Relaxed crystal structures

Pr2Co3Ge5 (Ibam), relaxed in r2SCAN:
{"group": "Ibam", "cell": {"a": 9.761, "b": 11.871, "c": 5.914}, "sites": [["Pr", "8j", 0.2392, 0.3676, 0], ["Co", "4a", 0, 0, 0.25], ["Co", "8j", 0.1079, 0.6355, 0], ["Ge", "4b", 0.5, 0, 0.25], ["Ge", "8g", 0, 0.2376, 0.25], ["Ge", "8j", 0.1557, 0.0997, 0]]}

CoNiGe2 (Pmn21), relaxed in r2SCAN:
{"group": "Pmn2_1", "cell": {"a": 3.331, "b": 5.286, "c": 5.934}, "sites": [["Co", "2a", 0, 0.7532, 0.195], ["Ni", "2a", 0, 0.2547, 0.3012], ["Ge", "2a", 0, 0.9445, 0.5745], ["Ge", "2a", 0, 0.4402, 0.9186]]}

PrCo2Ge2 (I4/mmm), relaxed in r2SCAN:
{"group": "I4/mmm", "cell": {"a": 4.106, "c": 10.025}, "sites": [["Pr", "2a", 0, 0, 0], ["Co", "4d", 0, 0.5, 0.25], ["Ge", "4e", 0, 0, 0.3644]]}

Co2GaGe (P21), relaxed in r2SCAN:
{"group": "P2_1", "cell": {"a": 4.6, "b": 4.593, "c": 4.592, "beta": 91.11}, "sites": [["Co", "2a", 0.1338, 0.14, 0.8829], ["Co", "2a", 0.6417, 0.3644, 0.6071], ["Ge", "2a", 0.8356, 0.8413, 0.5952], ["Ga", "2a", 0.3462, 0.6588, 0.9125]]}

Co2GaGe (Pmn21), relaxed in r2SCAN:
{"group": "Pmn2_1", "cell": {"a": 3.055, "b": 5.779, "c": 5.963}, "sites": [["Co", "2a", 0, 0.7461, 0.198], ["Co", "2a", 0, 0.2691, 0.34], ["Ga", "2a", 0, 0.9423, 0.589], ["Ge", "2a", 0, 0.4264, 0.9564]]}
